Relaxed crystal structures

HgCd4Te5 (R3m), relaxed in r2SCANh:
{"group": "R3m", "cell": {"a": 4.632, "c": 56.695}, "sites": [["Hg", "3a", 0, 0, 0], ["Cd", "3a", 0, 0, 0.1999], ["Cd", "3a", 0, 0, 0.3998], ["Cd", "3a", 0, 0, 0.5999], ["Cd", "3a", 0, 0, 0.7999], ["Te", "3a", 0, 0, 0.05], ["Te", "3a", 0, 0, 0.2499], ["Te", "3a", 0, 0, 0.4499], ["Te", "3a", 0, 0, 0.6499], ["Te", "3a", 0, 0, 0.8499]]}

CdAlSbTe (R3m), no spin, relaxed in r2SCANh:
{"group": "R3m", "cell": {"a": 4.566, "c": 21.836}, "sites": [["Cd", "3a", 0, 0, 0], ["Al", "3a", 0, 0, 0.5218], ["Te", "3a", 0, 0, 0.14], ["Sb", "3a", 0, 0, 0.6389]]}

MgHgCd2S4 (I-42m), relaxed in r2SCANh:
{"group": "I-42m", "cell": {"a": 5.816, "c": 11.671}, "sites": [["Mg", "2a", 0, 0, 0], ["Hg", "2b", 0, 0, 0.5], ["Cd", "4d", 0, 0.5, 0.25], ["S", "8i", 0.2411, 0.2411, 0.1227]]}

MgCd3Te4 (Amm2), relaxed in r2SCANh:
{"group": "Amm2", "cell": {"a": 4.624, "b": 9.24, "c": 13.057}, "sites": [["Mg", "2a", 0, 0, 0], ["Cd", "2a", 0, 0, 0.4982], ["Cd", "4e", 0.5, 0.2489, 0.2491], ["Te", "2b", 0.5, 0, 0.1213], ["Te", "2b", 0.5, 0, 0.6239], ["Te", "4d", 0, 0.247, 0.8753]]}

HgCd4Te5 (I-4), relaxed in r2SCANh:
{"group": "I-4", "cell": {"a": 10.35, "c": 6.546}, "sites": [["Hg", "2a", 0, 0, 0], ["Cd", "8g", 0.4001, 0.2002, -0.0004], ["Te", "2c", 0, 0.5, 0.25], ["Te", "8g", 0.2004, 0.1001, 0.2502]]}
